Relaxed surfaces of SnGeS2 (P21)

Miller indices refer to the conventional cell with roughly a = 5.8 Å, b = 5.8 Å, c = 5.8 Å, beta = 90.5°. A slab's termination, or an adsorbate's site, needn't be the most stable one. Unless it was free, the lattice is the bulk crystal's, which may come from another functional.

A (001) slab (6 Ge, 12 S and 6 Sn atoms), relaxed in r2SCAN+rVV10:
24
Lattice="5.8073 0 0 0 5.812 0 0 0 29.8318" pbc="T T F"
S 0.358 3.927 6.901
Sn 5.556 0.497 7.477
S 2.21 1.324 8.144
Ge 1.753 3.564 8.604
S 5.217 5.736 10.082
Sn 2.675 0.27 10.463
Ge 5.722 3.506 10.617
S 3.561 2.805 11.168
S 0.649 3.781 12.85
Sn 0.101 0.512 13.395
Ge 2.982 3.3 13.417
S 2.644 0.988 13.917
S 5.547 5.716 15.915
Sn 3.004 0.38 16.437
Ge 0.078 3.404 16.415
S 3.553 2.922 16.982
S 0.657 3.898 18.664
Ge 2.818 3.198 19.215
Sn 5.579 0.622 19.369
S 2.313 0.968 19.75
Ge 4.656 3.139 21.228
S 5.114 5.38 21.688
Sn 2.652 0.394 22.354
S 3.262 2.776 22.931

A (010) slab (6 Ge, 12 S and 6 Sn atoms), relaxed in r2SCAN+rVV10 with the first 8 atoms held:
24
Lattice="5.812 0 0 0.1486 5.8295 0 0 0 29.6787" pbc="T T F"
S 5.329 1.046 12.947
Ge 2.998 1.555 13.266
Sn 0.122 4.33 13.312
S 3.389 3.883 13.828
S 0.632 4.783 15.851
Sn 5.838 1.5 16.216
Ge 2.962 4.275 16.17
S 2.572 1.946 16.731
S 5.633 1.012 6.714
Sn 0.463 4.417 7.306
S 3.776 3.702 8.049
Ge 4.023 1.359 8.226
S 0.903 4.842 9.896
Ge 3.198 4.337 10.307
Sn 0.123 1.439 10.461
S 2.557 2.082 10.971
S 5.333 1.087 18.99
Sn 5.506 4.128 19.107
Ge 2.793 1.451 19.184
S 2.858 3.84 19.543
S 5.863 4.176 21.667
Sn 5.604 1.02 21.802
S 2.298 1.317 21.916
Ge 2.444 3.706 21.948

A (10-2) slab (8 Ge, 16 S and 8 Sn atoms), relaxed in r2SCAN+rVV10 with the first 12 atoms held:
32
Lattice="5.8073 0 0 0 12.8711 0 0 0 24.8748" pbc="T T F"
S 3.349 1.262 10.853
Ge 5.691 0.705 11.009
Ge 2.788 7.151 11.233
S 0.446 6.593 11.389
S 2.469 9.459 11.835
Sn 2.834 3.33 12.405
Sn 5.738 9.707 12.47
S 5.373 3.579 13.04
S 3.349 6.444 13.486
Ge 5.691 5.887 13.641
Ge 2.788 12.332 13.866
S 0.446 11.775 14.021
Sn 3.2 5.897 7.292
S 0.586 5.917 7.781
S 3.905 8.185 8.546
Ge 2.893 1.85 8.612
S 0.527 1.588 8.805
Ge 0.339 7.875 9.038
S 3.391 4.268 9.262
Sn 3.014 10.579 9.552
Sn 0.251 4.155 9.816
S 5.422 11.238 10.347
S 2.518 1.8 14.528
Sn 3.154 8.882 15.059
Sn 0.111 2.459 15.323
S 0.488 8.769 15.613
Ge 3.243 5.162 15.837
S 3.43 11.45 16.07
S 1.001 4.852 16.329
Ge 5.797 11.188 16.263
S 3.49 7.12 17.094
Sn 0.297 7.14 17.583
